Relaxed structures: Li2CaAg2As2

One point defect at a time was put into Li2CaAg2As2: Ag vacancy; As-on-Ag antisite. The perfect cell has 28 atoms. Its lattice was held, and the atoms relaxed.

A neutral Ag vacancy in Li2CaAg2As2 (R-3m), 28-atom cell, relaxed in r2SCAN:
{"group": "R3m", "cell": {"a": 8.893, "c": 23.054}, "sites": [["Ag", "3a", 0, 0, 0.9243], ["Ag", "9b", 0.1674, 0.3348, 0.2636], ["Ag", "9b", 0.1676, 0.3352, 0.4022], ["As", "3a", 0, 0, 0.2477], ["As", "3a", 0, 0, 0.7575], ["As", "9b", 0.0003, 0.5001, 0.2484], ["As", "9b", 0.0053, 0.5027, 0.7518], ["Ca", "3a", 0, 0, 0.498], ["Ca", "9b", 0.1703, 0.3407, 0.8312], ["Li", "3a", 0, 0, 0.3633], ["Li", "3a", 0, 0, 0.6454], ["Li", "9b", 0.1694, 0.3389, 0.9722], ["Li", "9b", 0.1902, 0.3804, 0.696]]}

A neutral Ag vacancy in Li2CaAg2As2 (R-3m), 28-atom cell, relaxed in PBEsol:
{"group": "R3m", "cell": {"a": 8.776, "c": 22.821}, "sites": [["Ag", "3a", 0, 0, 0.9254], ["Ag", "9b", 0.1673, 0.3345, 0.2647], ["Ag", "9b", 0.1676, 0.3351, 0.4012], ["As", "3a", 0, 0, 0.2464], ["As", "3a", 0, 0, 0.7586], ["As", "9b", 0.0006, 0.5003, 0.2472], ["As", "9b", 0.0063, 0.5031, 0.7527], ["Ca", "3a", 0, 0, 0.4979], ["Ca", "9b", 0.1701, 0.3402, 0.8315], ["Li", "3a", 0, 0, 0.3627], ["Li", "3a", 0, 0, 0.6456], ["Li", "9b", 0.1694, 0.3388, 0.9725], ["Li", "9b", 0.1884, 0.3768, 0.6956]]}

A neutral As-on-Ag antisite in Li2CaAg2As2 (R-3m), 28-atom cell, relaxed in r2SCAN:
{"group": "R3m", "cell": {"a": 8.893, "c": 23.054}, "sites": [["Ag", "3a", 0, 0, 0.9496], ["Ag", "9b", 0.1682, 0.3365, 0.2636], ["Ag", "9b", 0.1692, 0.3385, 0.3968], ["As", "3a", 0, 0, 0.0725], ["As", "3a", 0, 0, 0.2465], ["As", "3a", 0, 0, 0.7543], ["As", "9b", 0.1694, 0.3388, 0.5788], ["As", "9b", 0.1744, 0.3489, 0.0873], ["Ca", "3a", 0, 0, 0.5035], ["Ca", "9b", 0.0012, 0.5006, 0.5006], ["Li", "3a", 0, 0, 0.3595], ["Li", "3a", 0, 0, 0.6408], ["Li", "9b", 0.171, 0.3419, 0.973], ["Li", "9b", 0.1711, 0.3421, 0.691]]}

A neutral As-on-Ag antisite in Li2CaAg2As2 (R-3m), 28-atom cell, relaxed in PBEsol:
{"group": "R3m", "cell": {"a": 8.776, "c": 22.821}, "sites": [["Ag", "3a", 0, 0, 0.9486], ["Ag", "9b", 0.1679, 0.3359, 0.2645], ["Ag", "9b", 0.169, 0.338, 0.3958], ["As", "3a", 0, 0, 0.0715], ["As", "3a", 0, 0, 0.2444], ["As", "3a", 0, 0, 0.756], ["As", "9b", 0.1694, 0.3387, 0.5777], ["As", "9b", 0.1742, 0.3484, 0.089], ["Ca", "3a", 0, 0, 0.5035], ["Ca", "9b", 0.0021, 0.501, 0.5003], ["Li", "3a", 0, 0, 0.3586], ["Li", "3a", 0, 0, 0.6417], ["Li", "9b", 0.1695, 0.3391, 0.6906], ["Li", "9b", 0.1711, 0.3422, 0.9739]]}
